Relaxed structures from a DFT study of a free-standing (001) film of 6 cation layers cut from tetragonal (P42/nmc) HfO2; indexed on a 3.6 × 3.6 × 5.2 Å cell, with 1 × (O replaced by 2 F) on each face per 25 Å² cell

They can include metastable forms, forms that only their symmetry keeps from distorting, and reference structures, such as a clean host or a free molecule. Many lattices were held, and may come from another functional. Learned potentials proposed many of the starting structures, and made any amorphous part.

A film (4 F, 12 Hf and 22 O atoms), relaxed in r2SCAN+rVV10:
38
Lattice="5.0421 0 0 0 5.0421 0 0 0 29.5" pbc="T T F"
F 4 1.029 7.017
O 1.486 1.523 7.174
F 3.482 3.629 7.456
Hf 0.083 2.421 8.132
Hf 2.531 0.284 8.298
O 0.828 4.184 8.771
O 3.814 1.528 9.462
O 1.292 1.465 9.699
O 3.316 4.161 10.08
Hf 0.037 0.085 10.651
Hf 2.607 2.487 11.008
O 0.787 3.467 11.505
O 3.873 1.094 12.042
O 1.349 1.111 12.257
O 3.32 3.47 12.736
Hf 0.092 2.463 13.276
Hf 2.606 0.123 13.612
O 0.798 4.164 14.137
O 3.868 1.491 14.647
O 1.347 1.491 14.853
O 3.319 4.165 15.363
Hf 0.085 0.124 15.888
Hf 2.613 2.463 16.224
O 0.8 3.471 16.763
O 3.87 1.112 17.243
O 1.352 1.095 17.458
O 3.309 3.469 17.995
Hf 0.087 2.489 18.492
Hf 2.559 0.086 18.849
O 0.796 4.163 19.42
O 3.815 1.467 19.801
O 1.295 1.531 20.038
O 3.351 4.187 20.729
Hf 0.012 0.287 21.203
Hf 2.606 2.424 21.368
F 0.964 3.632 22.044
O 4.01 1.527 22.326
F 1.482 1.032 22.483

A film (4 F, 12 Hf and 22 O atoms), relaxed in r2SCAN+rVV10:
38
Lattice="5.0421 0 0 0 5.0421 0 0 0 29.5" pbc="T T F"
F 1.396 3.597 7.002
F 3.895 4.015 7.123
O 0.882 1.105 7.502
Hf 2.405 0.03 8.108
Hf 0.066 2.674 8.345
O 3.313 1.718 8.789
O 1.289 4.091 9.474
O 3.814 4.05 9.669
O 0.773 1.713 10.111
Hf 2.578 2.71 10.659
Hf 0.039 0.009 11
O 3.278 1.014 11.506
O 1.321 3.68 12.045
O 3.837 3.696 12.249
O 0.757 1.007 12.746
Hf 2.573 0.018 13.275
Hf 0.061 2.71 13.613
O 3.282 1.719 14.134
O 1.318 4.082 14.655
O 3.839 4.082 14.845
O 0.761 1.719 15.366
Hf 2.582 2.711 15.887
Hf 0.052 0.019 16.225
O 3.278 1.008 16.755
O 1.316 3.698 17.251
O 3.842 3.682 17.456
O 0.757 1.017 17.994
Hf 2.56 0.012 18.5
Hf 0.057 2.712 18.841
O 3.294 1.716 19.389
O 1.292 4.053 19.83
O 3.809 4.095 20.026
O 0.792 1.722 20.712
Hf 2.587 2.679 21.156
Hf 4.925 0.035 21.392
O 3.404 1.11 21.999
F 1.376 4.024 22.376
F 3.919 3.601 22.498

A film (4 F, 12 Hf and 22 O atoms), relaxed in r2SCAN+rVV10:
38
Lattice="5.0421 0 0 0 5.0421 0 0 0 29.7" pbc="T T F"
F 1.401 3.185 6.991
F 3.9 3.608 7.144
O 0.898 0.695 7.469
Hf 2.396 4.66 8.11
Hf 0.077 2.253 8.336
O 3.337 1.284 8.794
O 1.299 3.654 9.467
O 3.832 3.604 9.704
O 0.818 1.259 10.068
Hf 2.587 2.261 10.667
Hf 0.061 4.636 11.002
O 3.353 0.601 11.522
O 1.326 3.273 12.028
O 3.84 3.254 12.295
O 0.928 0.695 12.67
Hf 2.555 4.597 13.27
Hf 0.075 2.283 13.63
O 3.731 0.877 14.196
O 1.131 3.825 14.638
O 3.624 3.452 14.917
O 0.927 1.436 15.377
Hf 4.69 4.957 15.891
Hf 2.185 2.739 16.294
O 3.421 1.187 16.794
O 1.107 4.291 17.26
O 3.667 3.83 17.564
O 1.366 1.929 18.102
Hf 2.567 0.329 18.533
Hf 0.051 3.169 18.974
O 3.87 1.588 19.437
O 1.118 4.709 19.903
O 3.594 4.264 20.176
O 0.778 2.366 20.873
Hf 4.574 0.817 21.268
Hf 2.249 3.574 21.53
O 3.263 2.011 22.07
F 1 4.919 22.495
F 3.585 4.61 22.709
